Relaxed point defects in Te6Mo3Hg (R3m)

Each is one defect in a periodic cell, named by the atoms that it adds and removes. Nearby atoms may have rearranged, and its site needn't be the most stable one. Unless it was free, the lattice is the bulk crystal's, which may come from another functional.

Hg in place of one Te atom (Hg10Mo27Te53, charge +2), relaxed in r2SCAN+rVV10:
90
Lattice="-5.3049 -9.1884 0 5.3049 -9.1884 0 1.7683 1.0209 24.1414" pbc="T T T"
Mo -0.005 -8.144 1.75
Mo -0.013 -14.27 1.755
Mo -1.773 -11.2 1.757
Mo 1.766 -11.208 1.759
Mo -3.545 -8.145 1.75
Mo 3.532 -8.142 1.761
Mo -1.775 -5.075 1.751
Mo 1.767 -5.082 1.756
Mo -0.011 -2.019 1.758
Te 1.763 -15.298 3.551
Te -0.006 -12.235 3.556
Te 3.531 -12.237 3.559
Te -1.773 -9.166 3.553
Te 1.76 -9.172 3.556
Te 5.303 -9.171 3.557
Te -0.006 -6.109 3.551
Te 3.531 -6.108 3.561
Te 1.765 -3.046 3.555
Te 0 -14.288 7.129
Te -1.768 -11.225 7.128
Te 1.769 -11.226 7.128
Te -3.535 -8.162 7.125
Te 0 -8.164 7.128
Te 3.536 -8.162 7.125
Te -1.768 -5.099 7.128
Te 1.769 -5.1 7.127
Te 0 -2.039 7.126
Mo 1.77 -15.316 8.928
Mo 0.002 -12.252 8.928
Mo 3.539 -12.252 8.928
Mo -1.768 -9.19 8.927
Mo 1.772 -9.191 8.927
Mo 5.308 -9.19 8.922
Mo 0.003 -6.127 8.925
Mo 3.54 -6.127 8.927
Mo 1.771 -3.063 8.927
Te 0.001 -14.288 10.723
Te -1.767 -11.226 10.724
Te 1.769 -11.227 10.724
Te -3.537 -8.165 10.72
Te 0.001 -8.162 10.719
Te 3.541 -8.165 10.719
Te -1.765 -5.101 10.721
Te 1.769 -5.101 10.72
Te 0.001 -2.035 10.72
Te -1.776 -9.181 14.247
Te 1.784 -9.181 14.243
Te 1.783 -15.364 14.259
Te 3.58 -12.261 14.27
Te 5.311 -9.205 14.316
Te 3.529 -6.174 14.253
Te 0.004 -6.139 14.327
Te 1.737 -3.076 14.268
Te 0.003 -12.259 14.351
Mo -0.001 -14.417 16.07
Mo -1.863 -11.176 16.083
Mo 1.868 -11.174 16.08
Mo -3.514 -8.197 16.081
Mo 0.004 -8.23 16.087
Mo 3.518 -8.189 16.077
Mo -1.809 -5.095 16.102
Mo 1.818 -5.097 16.1
Mo 0.01 -2.038 16.091
Te 0.006 -12.27 17.789
Te 0.006 -6.15 17.849
Te 1.758 -15.363 17.896
Te 3.559 -12.247 17.897
Te -1.775 -9.206 17.911
Te 1.787 -9.206 17.91
Te 3.555 -6.174 17.902
Te 1.759 -3.064 17.903
Hg 5.314 -9.216 18.316
Hg 5.338 -7.337 20.829
Hg 3.559 -10.206 20.908
Hg 1.743 -1.105 20.93
Hg 1.75 -13.258 20.991
Hg 0.014 -10.267 20.999
Hg -1.786 -7.129 20.984
Hg 1.798 -7.145 20.994
Hg -0.006 -4.244 20.958
Hg 3.579 -4.039 20.99
Te -0.005 -14.283 24.103
Te 3.529 -14.27 24.109
Te -1.775 -11.206 24.114
Te 1.769 -11.206 24.112
Te 5.3 -11.205 24.099
Te 3.544 -8.154 24.109
Te 7.06 -8.153 24.106
Te -0.005 -8.146 24.1
Te 1.768 -5.081 24.108

Hg in place of one Te atom (Hg10Mo27Te53, charge -2), relaxed in r2SCAN+rVV10:
90
Lattice="-5.3049 -9.1884 0 5.3049 -9.1884 0 1.7683 1.0209 24.1414" pbc="T T T"
Te 1.762 -15.306 0.01
Te -0.002 -12.241 0.014
Te 3.533 -12.238 0.005
Te -1.773 -9.179 0.008
Te 1.77 -9.183 0.01
Te 5.295 -9.183 0.008
Te -0.004 -6.114 0.013
Te 3.534 -6.125 0.006
Te 1.76 -3.053 0.011
Mo -0.007 -14.283 1.811
Mo -1.776 -11.211 1.812
Mo 1.764 -11.219 1.815
Mo -3.54 -8.156 1.81
Mo -0.007 -8.156 1.81
Mo 3.532 -8.153 1.816
Mo -1.778 -5.087 1.809
Mo 1.77 -5.09 1.811
Mo -0.006 -2.031 1.815
Te 1.764 -15.307 3.608
Te -0.007 -12.243 3.608
Te 3.533 -12.243 3.613
Te -1.772 -9.177 3.611
Te 1.762 -9.179 3.61
Te 5.302 -9.18 3.611
Te -0.005 -6.115 3.604
Te 3.533 -6.117 3.613
Te 1.765 -3.055 3.61
Te 0 -14.296 7.14
Te -1.768 -11.23 7.143
Te 1.769 -11.23 7.141
Te -3.537 -8.167 7.14
Te 0 -8.167 7.141
Te 3.537 -8.167 7.141
Te -1.77 -5.104 7.142
Te 1.768 -5.104 7.141
Te 0 -2.043 7.138
Mo 1.767 -15.32 8.939
Mo 0.003 -12.259 8.936
Mo 3.539 -12.255 8.939
Mo -1.768 -9.191 8.938
Mo 1.768 -9.193 8.938
Mo 5.307 -9.196 8.936
Mo 0.001 -6.129 8.936
Mo 3.537 -6.129 8.939
Mo 1.767 -3.068 8.939
Te -0.001 -14.294 10.743
Te -1.767 -11.231 10.736
Te 1.767 -11.231 10.739
Te -3.539 -8.169 10.742
Te -0.001 -8.164 10.742
Te 3.538 -8.169 10.739
Te -1.769 -5.106 10.742
Te 1.766 -5.106 10.743
Te -0.001 -2.041 10.744
Te 1.77 -15.326 14.248
Te 3.542 -12.264 14.225
Te -1.745 -9.203 14.22
Te 1.764 -9.202 14.227
Te 3.546 -6.128 14.237
Te 1.781 -3.073 14.228
Te 0.01 -12.263 14.274
Te 0.006 -6.129 14.282
Te 5.313 -9.186 14.361
Mo -1.779 -11.214 16.048
Mo 1.8 -11.22 16.047
Mo -3.426 -8.159 16.037
Mo 0.004 -8.225 16.036
Mo 3.443 -8.134 16.033
Mo -1.798 -5.082 16.049
Mo 1.812 -5.084 16.045
Mo 0.005 -2.113 16.026
Mo -0.002 -14.316 16.056
Te 1.769 -15.347 17.848
Te 0.011 -12.259 17.806
Te 0.009 -6.142 17.786
Te 1.771 -3.05 17.848
Te 3.558 -12.241 17.854
Te -1.748 -9.211 17.867
Te 1.772 -9.21 17.854
Hg 5.311 -9.182 17.924
Te 3.547 -6.147 17.856
Hg 5.318 -7.295 20.711
Hg 3.534 -10.203 20.795
Hg 1.769 -1.068 20.814
Hg 0 -4.097 20.94
Hg 1.752 -13.291 20.977
Hg 0.007 -10.226 20.983
Hg 1.76 -7.165 20.972
Hg -1.765 -7.148 20.963
Hg 3.552 -4.082 20.985

Hg in place of one Te atom (Hg10Mo27Te53, charge +1, atomic moments summing to 0.9 μB), relaxed in r2SCAN+rVV10:
90
Lattice="-5.3049 -9.1884 0 5.3049 -9.1884 0 1.7683 1.0209 24.1414" pbc="T T T"
Mo -0.013 -14.267 1.762
Mo -1.774 -11.198 1.763
Mo 1.766 -11.205 1.765
Mo -3.546 -8.142 1.755
Mo -0.005 -8.141 1.755
Mo 3.53 -8.139 1.766
Mo -1.774 -5.071 1.758
Mo 1.768 -5.079 1.761
Mo -0.012 -2.015 1.764
Te 1.763 -15.294 3.556
Te -0.007 -12.231 3.562
Te 3.531 -12.233 3.565
Te -1.773 -9.162 3.557
Te 1.759 -9.168 3.561
Te 5.303 -9.168 3.561
Te -0.005 -6.106 3.556
Te 3.531 -6.105 3.565
Te 1.765 -3.042 3.56
Te -0.001 -14.289 7.128
Te -1.769 -11.225 7.127
Te 1.768 -11.226 7.127
Te -3.537 -8.161 7.126
Te -0.001 -8.163 7.128
Te 3.535 -8.162 7.126
Te -1.77 -5.099 7.127
Te 1.768 -5.1 7.127
Te 0 -2.038 7.126
Mo 1.77 -15.314 8.926
Mo 0.001 -12.252 8.925
Mo 3.538 -12.252 8.926
Mo -1.768 -9.19 8.926
Mo 1.77 -9.19 8.926
Mo 5.307 -9.189 8.922
Mo 0.001 -6.125 8.925
Mo 3.538 -6.126 8.926
Mo 1.77 -3.063 8.925
Te 0 -14.288 10.724
Te -1.767 -11.227 10.722
Te 1.769 -11.227 10.723
Te -3.539 -8.164 10.72
Te 0 -8.161 10.719
Te 3.539 -8.164 10.72
Te -1.768 -5.099 10.724
Te 1.768 -5.1 10.722
Te 0.001 -2.035 10.721
Te -1.767 -9.197 14.243
Te 1.761 -9.201 14.236
Te 1.782 -15.361 14.288
Te 0.005 -12.265 14.331
Te 3.581 -12.259 14.294
Te 5.303 -9.192 14.321
Te 3.533 -6.151 14.265
Te 0.004 -6.145 14.322
Te 1.74 -3.074 14.281
Mo 0.002 -14.368 16.088
Mo -1.832 -11.19 16.082
Mo 1.83 -11.193 16.083
Mo -3.478 -8.241 16.081
Mo -0.002 -8.243 16.084
Mo 3.464 -8.193 16.059
Mo -1.786 -5.107 16.103
Mo 1.802 -5.101 16.097
Mo 0.034 -2.014 16.096
Te 0.006 -12.269 17.818
Te 1.768 -15.375 17.882
Te 3.567 -12.24 17.883
Te -1.756 -9.227 17.925
Te 1.774 -9.219 17.914
Te 0.01 -6.165 17.851
Te 3.549 -6.175 17.891
Te 1.77 -3.061 17.899
Hg 5.304 -9.187 18.224
Hg 5.337 -7.366 20.8
Hg 3.561 -10.219 20.878
Hg -0.006 -4.256 20.949
Hg 1.746 -1.112 20.919
Hg 1.748 -13.252 20.978
Hg 0.024 -10.283 21.016
Hg -1.777 -7.119 20.992
Hg 1.791 -7.14 21.003
Hg 3.588 -4.026 20.988
Te -0.005 -14.279 24.105
Te 3.529 -14.265 24.113
Te -1.776 -11.203 24.116
Te 1.769 -11.204 24.115
Te 5.3 -11.203 24.1
Te -0.005 -8.144 24.104
Te 3.543 -8.15 24.109
Te 7.058 -8.149 24.107
Te 1.767 -5.077 24.11

Hg in place of one Te atom (Hg10Mo27Te53, charge -1, atomic moments summing to 0.9 μB), loosely relaxed in r2SCAN+rVV10:
90
Lattice="-5.3049 -9.1884 0 5.3049 -9.1884 0 1.7683 1.0209 24.1414" pbc="T T T"
Te 1.763 -15.299 0.005
Te -0.001 -12.236 0.004
Te 3.533 -12.233 -0.002
Te -1.773 -9.175 0.005
Te 1.769 -9.179 0
Te 5.295 -9.179 0.001
Te -0.004 -6.111 0.004
Te 3.533 -6.12 -0.002
Te 1.761 -3.048 0.006
Mo -0.01 -14.276 1.802
Mo -1.774 -11.211 1.804
Mo 1.765 -11.213 1.805
Mo -3.545 -8.15 1.802
Mo -0.004 -8.151 1.801
Mo 3.53 -8.15 1.806
Mo -1.775 -5.082 1.802
Mo 1.766 -5.088 1.802
Mo -0.008 -2.024 1.806
Te 1.763 -15.301 3.597
Te -0.006 -12.239 3.599
Te 3.532 -12.239 3.603
Te -1.773 -9.174 3.599
Te 1.762 -9.175 3.601
Te 5.301 -9.175 3.601
Te -0.005 -6.113 3.596
Te 3.532 -6.113 3.601
Te 1.764 -3.051 3.599
Te 0 -14.292 7.145
Te -1.768 -11.228 7.145
Te 1.769 -11.228 7.145
Te -3.536 -8.165 7.145
Te 0 -8.165 7.145
Te 3.536 -8.165 7.145
Te -1.77 -5.101 7.145
Te 1.768 -5.102 7.145
Te 0 -2.04 7.145
Mo 1.77 -15.317 8.941
Mo 0.001 -12.256 8.939
Mo 3.538 -12.255 8.941
Mo -1.768 -9.192 8.941
Mo 1.769 -9.192 8.94
Mo 5.306 -9.192 8.938
Mo 0 -6.127 8.939
Mo 3.537 -6.129 8.941
Mo 1.769 -3.066 8.941
Te -0.001 -14.292 10.742
Te -1.769 -11.231 10.74
Te 1.766 -11.23 10.74
Te -3.539 -8.167 10.741
Te -0.001 -8.163 10.739
Te 3.537 -8.167 10.741
Te -1.77 -5.104 10.743
Te 1.766 -5.104 10.742
Te -0.001 -2.038 10.742
Te 3.551 -12.257 14.238
Te -1.741 -9.209 14.21
Te 1.751 -9.203 14.224
Te 3.538 -6.135 14.24
Te 1.786 -3.077 14.221
Te 1.773 -15.341 14.255
Te 0.018 -12.273 14.277
Te 5.304 -9.186 14.322
Te 0.004 -6.13 14.286
Mo -1.774 -11.214 16.045
Mo -3.435 -8.211 16.028
Mo -0.005 -8.224 16.042
Mo 3.435 -8.155 16.031
Mo 1.803 -5.085 16.049
Mo 0.044 -2.079 16.016
Mo -0.006 -14.331 16.064
Mo 1.794 -11.205 16.054
Mo -1.792 -5.089 16.052
Te 1.771 -15.365 17.839
Te 0.014 -12.267 17.811
Te 3.567 -12.228 17.84
Te 0.006 -6.141 17.799
Te -1.751 -9.228 17.873
Te 1.762 -9.208 17.866
Te 3.537 -6.156 17.858
Te 1.782 -3.044 17.854
Hg 5.293 -9.153 17.987
Hg 5.317 -7.343 20.744
Hg 3.539 -10.219 20.833
Hg 0.004 -4.118 20.938
Hg 1.77 -1.075 20.857
Hg 1.751 -13.285 20.962
Hg 0.012 -10.243 21.002
Hg 1.758 -7.165 20.977
Hg -1.755 -7.145 20.974
Hg 3.564 -4.065 20.972

Mo in place of one Hg atom (Hg8Mo28Te54, charge +2), relaxed in r2SCAN+rVV10:
90
Lattice="-5.3049 -9.1884 0 5.3049 -9.1884 0 1.7683 1.0209 24.1414" pbc="T T T"
Te 1.677 -9.323 0.006
Te -3.551 -6.158 0.014
Te 3.512 -6.178 0.003
Te 1.751 -3.117 0.046
Te -0.016 -0.078 0.007
Te -0.046 -12.189 0.089
Te -1.702 -9.329 0.064
Te -0.023 -6.192 0.069
Te -1.783 -3.118 0.071
Mo -0.02 -14.339 1.789
Mo -3.541 -8.211 1.776
Mo 3.495 -8.236 1.776
Mo -1.802 -5.158 1.843
Mo 1.754 -5.15 1.83
Mo -0.006 -2.105 1.841
Mo -1.837 -11.299 1.906
Mo 1.772 -11.275 1.878
Mo 0.006 -8.232 1.856
Te 1.727 -15.385 3.61
Te -1.798 -9.222 3.645
Te 5.29 -9.216 3.586
Te -0.015 -6.176 3.646
Te 3.536 -6.204 3.595
Te -0.017 -12.332 3.651
Te 3.541 -12.322 3.664
Te 1.777 -9.232 3.655
Te 1.718 -3.15 3.683
Te 0.063 -14.324 7.13
Te -1.704 -11.258 7.126
Te 1.832 -11.258 7.127
Te -3.475 -8.195 7.13
Te 0.064 -8.198 7.128
Te 3.602 -8.196 7.13
Te -1.707 -5.135 7.129
Te 1.835 -5.137 7.128
Te 0.063 -2.066 7.128
Mo 1.834 -15.348 8.924
Mo 0.066 -12.285 8.92
Mo 3.602 -12.285 8.92
Mo -1.703 -9.222 8.921
Mo 1.835 -9.222 8.922
Mo 5.371 -9.221 8.924
Mo 0.066 -6.16 8.92
Mo 3.603 -6.16 8.924
Mo 1.835 -3.097 8.918
Te 0.065 -14.319 10.716
Te -1.703 -11.258 10.713
Te 1.833 -11.259 10.714
Te -3.471 -8.196 10.716
Te 0.065 -8.195 10.714
Te 3.602 -8.196 10.716
Te -1.702 -5.132 10.714
Te 1.833 -5.132 10.714
Te 0.066 -2.071 10.713
Te 1.893 -15.311 14.184
Te 0.125 -12.245 14.206
Te 3.666 -12.248 14.197
Te -1.647 -9.176 14.199
Te 1.893 -9.181 14.176
Te 5.427 -9.186 14.202
Te 0.125 -6.114 14.202
Te 3.661 -6.125 14.191
Te 1.891 -3.053 14.189
Mo 0.131 -14.306 15.991
Mo -1.658 -11.216 15.996
Mo 1.907 -11.2 15.993
Mo 0.14 -8.161 15.991
Mo 3.645 -8.164 15.995
Mo -3.421 -8.143 16.001
Mo -1.661 -5.1 16.002
Mo 1.903 -5.084 15.996
Mo 0.128 -2.038 16.003
Te 0.139 -12.255 17.742
Te 1.884 -15.311 17.805
Te 3.66 -12.25 17.787
Te -1.639 -9.174 17.763
Te 1.897 -9.179 17.797
Te 5.42 -9.185 17.79
Te 0.136 -6.119 17.78
Te 3.664 -6.132 17.787
Te 1.895 -3.059 17.791
Hg 0.687 -11.517 20.662
Hg -1.638 -6.173 20.857
Hg 0.35 -3.783 20.895
Hg 1.633 -0.831 20.929
Hg 3.802 -10.593 20.971
Hg -0.885 -9.005 20.964
Hg 3.604 -4.202 20.984
Hg 2.096 -6.843 21.082
Mo 1.612 -9.396 22.133

Mo in place of one Hg atom (Hg8Mo28Te54, charge +1, atomic moments summing to 0.9 μB), loosely relaxed in r2SCAN+rVV10:
90
Lattice="-5.3049 -9.1884 0 5.3049 -9.1884 0 1.7683 1.0209 24.1414" pbc="T T T"
Te 1.683 -9.314 0.011
Te -3.542 -6.157 0.027
Te 3.518 -6.188 0.025
Te -0.005 -0.074 0.017
Te -0.022 -12.214 0.102
Te -1.682 -9.311 0.077
Te -0.015 -6.192 0.081
Te -1.774 -3.12 0.085
Te 1.765 -3.116 0.054
Mo -0.009 -14.34 1.812
Mo -3.534 -8.209 1.796
Mo 3.51 -8.244 1.803
Mo 1.759 -5.147 1.844
Mo 0.009 -2.101 1.849
Mo -1.823 -11.3 1.912
Mo 1.782 -11.27 1.891
Mo 0.023 -8.224 1.879
Mo -1.791 -5.161 1.859
Te 1.739 -15.384 3.625
Te 5.304 -9.22 3.6
Te 3.542 -6.205 3.607
Te -0.007 -12.326 3.661
Te 3.552 -12.317 3.668
Te -1.786 -9.223 3.651
Te 1.788 -9.234 3.673
Te -0.004 -6.169 3.661
Te 1.733 -3.145 3.689
Te 0.059 -14.321 7.125
Te -1.709 -11.255 7.122
Te 1.827 -11.256 7.123
Te -3.479 -8.193 7.126
Te 0.06 -8.195 7.123
Te 3.598 -8.193 7.125
Te -1.711 -5.132 7.124
Te 1.831 -5.133 7.124
Te 0.059 -2.063 7.124
Mo 1.83 -15.344 8.92
Mo 0.062 -12.282 8.917
Mo 3.599 -12.282 8.916
Mo -1.707 -9.219 8.918
Mo 1.831 -9.219 8.918
Mo 5.367 -9.218 8.921
Mo 0.062 -6.157 8.916
Mo 3.599 -6.157 8.921
Mo 1.83 -3.094 8.915
Te 0.061 -14.316 10.714
Te -1.708 -11.255 10.711
Te 1.83 -11.256 10.711
Te -3.475 -8.192 10.715
Te 0.061 -8.191 10.712
Te 3.598 -8.193 10.714
Te -1.706 -5.128 10.712
Te 1.829 -5.129 10.712
Te 0.061 -2.068 10.712
Te 1.886 -15.309 14.173
Te 3.653 -12.252 14.182
Te 0.118 -12.245 14.173
Te -1.655 -9.175 14.173
Te 1.883 -9.186 14.165
Te 5.415 -9.187 14.184
Te 0.114 -6.117 14.184
Te 3.649 -6.127 14.172
Te 1.875 -3.056 14.172
Mo 0.114 -14.293 15.963
Mo -1.661 -11.216 15.958
Mo 1.89 -11.212 15.973
Mo 0.127 -8.163 15.97
Mo 3.636 -8.163 15.974
Mo -3.427 -8.149 15.975
Mo -1.662 -5.098 15.987
Mo 1.891 -5.091 15.973
Mo 0.109 -2.037 15.984
Te 0.115 -12.25 17.73
Te -1.649 -9.183 17.742
Te 1.869 -15.309 17.778
Te 3.644 -12.249 17.783
Te 1.883 -9.188 17.781
Te 5.411 -9.181 17.766
Te 0.131 -6.126 17.761
Te 3.656 -6.127 17.764
Te 1.89 -3.057 17.76
Hg -1.576 -6.149 20.834
Hg 0.631 -11.679 20.949
Hg 0.497 -3.77 20.868
Hg 1.579 -0.769 20.893
Hg -0.929 -9.069 21.026
Hg 1.982 -6.81 21.007
Hg 3.653 -4.29 20.96
Hg 3.876 -10.559 21.072
Mo 1.638 -9.32 22.153

Mo in place of one Te atom (Hg9Mo28Te53, charge +2), relaxed in r2SCAN+rVV10:
90
Lattice="-5.3049 -9.1884 0 5.3049 -9.1884 0 1.7683 1.0209 24.1414" pbc="T T T"
Te -0.016 -18.314 0.071
Te -1.786 -15.266 0.082
Te 1.756 -15.244 0.079
Te -3.549 -12.201 0.099
Te -0.019 -12.196 0.107
Te 3.53 -12.192 0.083
Te -1.787 -9.134 0.063
Te 1.758 -9.141 0.06
Te -0.012 -6.069 0.088
Mo -0.021 -14.24 1.876
Mo -1.791 -11.154 1.877
Mo 1.761 -11.163 1.872
Mo -3.548 -8.099 1.86
Mo -0.016 -8.116 1.86
Mo 3.515 -8.108 1.869
Mo -1.783 -5.036 1.875
Mo 1.757 -5.05 1.88
Mo -0.016 -1.972 1.872
Te 1.756 -15.257 3.669
Te -0.014 -12.191 3.667
Te 3.527 -12.188 3.673
Te -1.784 -9.121 3.668
Te 1.75 -9.13 3.669
Te 5.295 -9.123 3.663
Te -0.016 -6.078 3.668
Te 3.522 -6.077 3.677
Te 1.752 -3.003 3.672
Te 0.003 -14.26 7.146
Te -1.77 -11.191 7.144
Te 1.773 -11.192 7.144
Te -3.531 -8.132 7.148
Te 0.005 -8.134 7.149
Te 3.538 -8.132 7.147
Te -1.766 -5.066 7.145
Te 1.771 -5.065 7.146
Te 0.002 -2.004 7.148
Mo 1.775 -15.284 8.944
Mo 0.002 -12.22 8.936
Mo 3.54 -12.22 8.945
Mo -1.765 -9.16 8.946
Mo 1.774 -9.16 8.947
Mo 5.308 -9.156 8.941
Mo 0.003 -6.093 8.938
Mo 3.538 -6.096 8.945
Mo 1.771 -3.03 8.946
Te 0.003 -14.252 10.729
Te -1.763 -11.199 10.733
Te 1.763 -11.201 10.731
Te -3.538 -8.133 10.736
Te 0.002 -8.127 10.731
Te 3.541 -8.132 10.737
Te -1.762 -5.07 10.733
Te 1.764 -5.069 10.732
Te 0 -1.999 10.736
Te 1.769 -15.271 14.117
Te -1.727 -9.203 14.122
Te 1.713 -9.217 14.106
Te 3.528 -6.054 14.099
Te 3.54 -12.251 14.177
Te 1.769 -3.051 14.173
Te 5.293 -9.154 14.335
Te 0.004 -12.252 14.363
Te -0.001 -6.119 14.354
Mo 3.307 -8.023 15.918
Mo -0.004 -14.47 16.023
Mo -1.899 -11.135 16.033
Mo 1.91 -11.138 16.036
Mo 0.005 -8.299 16.028
Mo -3.353 -8.051 15.953
Mo -1.902 -5.042 16.046
Mo 1.898 -5.031 16.041
Mo -0.003 -2.148 16.037
Mo 5.258 -9.035 17.126
Te 0.005 -12.265 17.692
Te 0.004 -6.13 17.724
Te 1.734 -15.359 17.898
Te 3.55 -12.229 17.894
Te -1.8 -9.18 17.887
Te 1.809 -9.185 17.883
Te 3.561 -6.16 17.891
Te 1.763 -3.02 17.888
Hg 5.146 -9.261 19.891
Hg 1.461 -13.479 21.039
Hg 0.067 -10.347 20.977
Hg 1.782 -7.115 21.024
Hg -1.588 -6.721 21.001
Hg 3.629 -4.176 21.017
Hg 0.353 -3.987 21.063
Hg 3.267 -10.955 21.293
Hg 2.213 -1.039 21.27

Mo in place of one Te atom (Hg9Mo28Te53, charge -2), loosely relaxed in r2SCAN+rVV10:
90
Lattice="-5.3049 -9.1884 0 5.3049 -9.1884 0 1.7683 1.0209 24.1414" pbc="T T T"
Te -0.016 -18.326 0.057
Te 1.754 -15.249 0.079
Te -3.538 -12.212 0.108
Te -0.017 -12.205 0.098
Te 3.537 -12.204 0.083
Te -1.787 -9.154 0.075
Te 1.763 -9.158 0.063
Te -0.013 -6.081 0.081
Te 3.52 -6.092 0.089
Mo -0.015 -14.245 1.887
Mo -1.779 -11.176 1.901
Mo 1.766 -11.187 1.881
Mo -3.556 -8.112 1.87
Mo -0.012 -8.119 1.869
Mo 3.53 -8.131 1.881
Mo -1.776 -5.052 1.883
Mo 1.749 -5.071 1.889
Mo -0.015 -1.981 1.882
Te 1.758 -15.264 3.68
Te -0.004 -12.207 3.691
Te 3.531 -12.205 3.686
Te -1.782 -9.132 3.672
Te 1.755 -9.146 3.671
Te 5.298 -9.138 3.678
Te -0.016 -6.088 3.684
Te 3.523 -6.088 3.685
Te 1.752 -3.022 3.685
Te -1.773 -11.21 7.147
Te 1.769 -11.21 7.149
Te -0.003 -14.279 7.159
Te -0.001 -8.15 7.168
Te -3.541 -8.146 7.157
Te 3.534 -8.144 7.154
Te -1.773 -5.079 7.15
Te 1.764 -5.081 7.154
Te -0.002 -2.017 7.16
Mo -0.003 -12.23 8.939
Mo 3.53 -12.237 8.949
Mo -0.007 -6.095 8.947
Mo 1.769 -3.047 8.95
Mo 1.774 -15.299 8.953
Mo -1.782 -9.181 8.952
Mo 1.78 -9.179 8.953
Mo 5.297 -9.161 8.952
Mo 3.523 -6.111 8.954
Te -0.005 -14.268 10.741
Te -1.772 -11.221 10.747
Te 1.761 -11.222 10.746
Te -0.005 -8.139 10.731
Te -3.547 -8.148 10.755
Te 3.533 -8.145 10.758
Te -1.771 -5.079 10.759
Te 1.754 -5.079 10.757
Te -0.007 -2.017 10.756
Te -1.697 -9.238 14.055
Te 1.661 -9.246 14.061
Te 1.758 -15.251 14.201
Te 3.513 -6.034 14.189
Te -0.016 -12.251 14.281
Te 3.561 -12.209 14.256
Te 5.282 -9.031 14.344
Te -0.016 -6.101 14.29
Te 1.701 -2.999 14.254
Mo -3.251 -8.152 15.917
Mo 3.209 -8.114 15.897
Mo 1.779 -11.15 16.016
Mo -1.806 -11.134 16.015
Mo -0.021 -8.266 15.98
Mo -1.842 -5.069 16.038
Mo 1.802 -5.048 16.03
Mo -0.019 -14.299 16.081
Mo -0.031 -1.913 16.059
Mo 5.271 -8.342 17.146
Te -0.009 -6.142 17.739
Te -0.016 -12.203 17.774
Te 3.543 -12.162 17.832
Te 1.724 -2.95 17.821
Te 1.715 -15.363 17.913
Te -1.765 -9.183 17.879
Te 1.742 -9.185 17.857
Te 3.539 -6.145 17.901
Hg 5.025 -9.221 19.794
Hg 1.407 -13.524 20.966
Hg 0.172 -10.338 21.031
Hg 1.821 -7.234 21.004
Hg -1.498 -6.625 20.985
Hg 3.676 -4.223 20.964
Hg 0.573 -4.015 20.991
Hg 2.219 -1.113 21.14
Hg 3.455 -11.314 21.212

Mo in place of one Te atom (Hg9Mo28Te53, charge +1, atomic moments summing to 0.9 μB), loosely relaxed in r2SCAN+rVV10:
90
Lattice="-5.3049 -9.1884 0 5.3049 -9.1884 0 1.7683 1.0209 24.1414" pbc="T T T"
Te -0.017 -18.317 0.068
Te 1.754 -15.246 0.078
Te -3.547 -12.208 0.095
Te -0.023 -12.203 0.105
Te 3.53 -12.193 0.082
Te -1.788 -9.142 0.062
Te 1.758 -9.149 0.057
Te -0.013 -6.074 0.088
Te 3.517 -6.083 0.084
Mo -0.022 -14.244 1.88
Mo -1.791 -11.163 1.881
Mo 1.758 -11.17 1.874
Mo -3.549 -8.102 1.86
Mo -0.015 -8.122 1.86
Mo 3.514 -8.114 1.871
Mo 1.756 -5.055 1.883
Mo -1.783 -5.04 1.877
Mo -0.013 -1.976 1.872
Te 1.757 -15.261 3.67
Te -0.014 -12.196 3.671
Te 3.528 -12.191 3.672
Te -1.784 -9.125 3.666
Te 1.75 -9.137 3.668
Te 5.295 -9.126 3.663
Te -0.017 -6.084 3.668
Te 3.521 -6.084 3.678
Te 1.752 -3.009 3.675
Te 0.001 -14.265 7.139
Te -1.771 -11.196 7.135
Te 1.772 -11.197 7.137
Te -3.533 -8.135 7.14
Te 0.001 -8.139 7.141
Te 3.534 -8.135 7.139
Te -1.768 -5.07 7.136
Te 1.77 -5.07 7.137
Te 0.002 -2.009 7.14
Mo 1.774 -15.287 8.934
Mo 0 -12.224 8.923
Mo 3.54 -12.225 8.934
Mo -1.768 -9.165 8.936
Mo 1.771 -9.164 8.936
Mo 5.305 -9.159 8.93
Mo 0.001 -6.097 8.927
Mo 3.535 -6.1 8.934
Mo 1.77 -3.035 8.934
Te 0 -14.255 10.717
Te -1.764 -11.206 10.724
Te 1.763 -11.207 10.721
Te -3.54 -8.138 10.726
Te -0.001 -8.13 10.722
Te 3.539 -8.137 10.727
Te -1.762 -5.075 10.724
Te 1.761 -5.074 10.723
Te 0 -2.003 10.726
Te 1.776 -15.269 14.116
Te -1.727 -9.227 14.114
Te 1.699 -9.243 14.097
Te 3.522 -6.041 14.093
Te 3.562 -12.241 14.198
Te 1.745 -3.037 14.192
Te 0.005 -12.271 14.404
Te 5.289 -9.121 14.383
Te 0.002 -6.133 14.401
Mo -3.306 -8.038 15.945
Mo 3.254 -8 15.9
Mo -0.005 -14.517 16.042
Mo -1.918 -11.13 16.045
Mo 1.927 -11.13 16.046
Mo -0.002 -8.366 16.026
Mo -1.931 -5.03 16.055
Mo 1.931 -5.012 16.05
Mo 0 -2.125 16.069
Mo 5.24 -8.874 17.154
Te 0.006 -12.28 17.678
Te 0.007 -6.147 17.684
Te 1.739 -15.382 17.925
Te 3.562 -12.22 17.912
Te -1.803 -9.188 17.899
Te 1.809 -9.191 17.891
Te 3.559 -6.177 17.917
Te 1.75 -3.011 17.911
Hg 5.105 -9.164 19.925
Hg 1.438 -13.525 21.032
Hg 0.088 -10.382 20.974
Hg 1.78 -7.105 21.029
Hg -1.517 -6.642 21.001
Hg 3.62 -4.192 21.022
Hg 0.413 -3.898 21.079
Hg 3.256 -11.007 21.236
Hg 2.245 -0.981 21.222
